Relaxed surfaces of BiGaO2 (R-3m)

Miller indices refer to the conventional cell with roughly a = 3.1 Å, c = 19.7 Å. A slab's termination, or an adsorbate's site, needn't be the most stable one. Unless it was free, the lattice is the bulk crystal's, which may come from another functional.

A (01-12) slab (6 Bi, 6 Ga and 12 O atoms), relaxed in r2SCAN:
24
Lattice="3.1469 0 0 0 6.9814 0 0 0 28.8662" pbc="T T F"
Bi 0 4.876 7.282
O 0 2.699 7.412
Ga 1.573 1.794 8.28
O 0 0.648 8.826
O 1.573 2.537 10.063
Bi 1.573 4.928 10.162
Ga 0 1.289 10.701
O 1.573 0.162 11.278
O 0 1.851 12.603
Bi 0 4.177 13.041
Ga 1.573 0.653 13.187
O 0 6.448 13.758
O 1.573 1.131 15.108
Ga 0 6.927 15.679
Bi 1.573 3.403 15.825
O 1.573 5.728 16.264
O 0 0.436 17.588
Ga 1.573 6.291 18.166
Bi 0 2.652 18.704
O 0 5.043 18.803
O 1.573 6.932 20.04
Ga 0 5.785 20.586
O 1.573 4.881 21.454
Bi 1.573 2.704 21.584

A (01-15) slab (14 Bi, 14 Ga and 28 O atoms), relaxed in r2SCAN:
56
Lattice="3.1469 0 0 0 16.2567 0 0 0 30.2805" pbc="T T F"
Bi 0 0.652 6.948
O 1.573 12.385 8.385
O 0 4.496 8.538
O 0 1.963 8.751
Ga 1.573 3.383 8.844
Ga 0 11.183 8.815
O 1.573 9.934 8.903
Bi 1.573 14.547 8.947
Bi 0 6.789 9.156
O 1.573 3.008 10.699
Ga 0 1.608 10.8
Ga 1.573 9.773 10.83
O 0 11.153 10.752
O 1.573 0.377 10.938
O 0 8.489 10.99
Bi 1.573 5.301 11.62
Bi 0 13.359 11.614
O 0 1.521 12.798
O 1.573 9.648 12.823
Ga 1.573 0.21 12.939
Ga 0 8.361 12.98
O 1.573 7.043 13.143
O 0 15.181 13.14
Bi 0 3.57 13.948
Bi 1.573 11.73 13.983
O 1.573 0.042 14.964
O 0 8.168 14.967
Ga 1.573 6.862 15.14
Ga 0 14.991 15.14
O 0 5.557 15.314
O 1.573 13.682 15.317
Bi 1.573 1.995 16.298
Bi 0 10.155 16.332
O 1.573 6.682 17.137
O 0 14.801 17.141
Ga 0 5.364 17.3
Ga 1.573 13.515 17.342
O 1.573 4.076 17.457
O 0 12.204 17.482
Bi 0 0.366 18.666
Bi 1.573 8.424 18.661
O 0 5.235 19.29
O 1.573 13.348 19.343
O 0 2.572 19.529
Ga 1.573 3.952 19.45
Ga 0 12.116 19.48
O 1.573 10.717 19.582
Bi 0 6.936 21.124
Bi 1.573 15.434 21.333
O 1.573 3.791 21.377
Ga 1.573 10.342 21.436
Ga 0 2.542 21.465
O 0 11.762 21.53
O 0 9.228 21.743
O 1.573 1.34 21.896
Bi 0 13.073 23.333
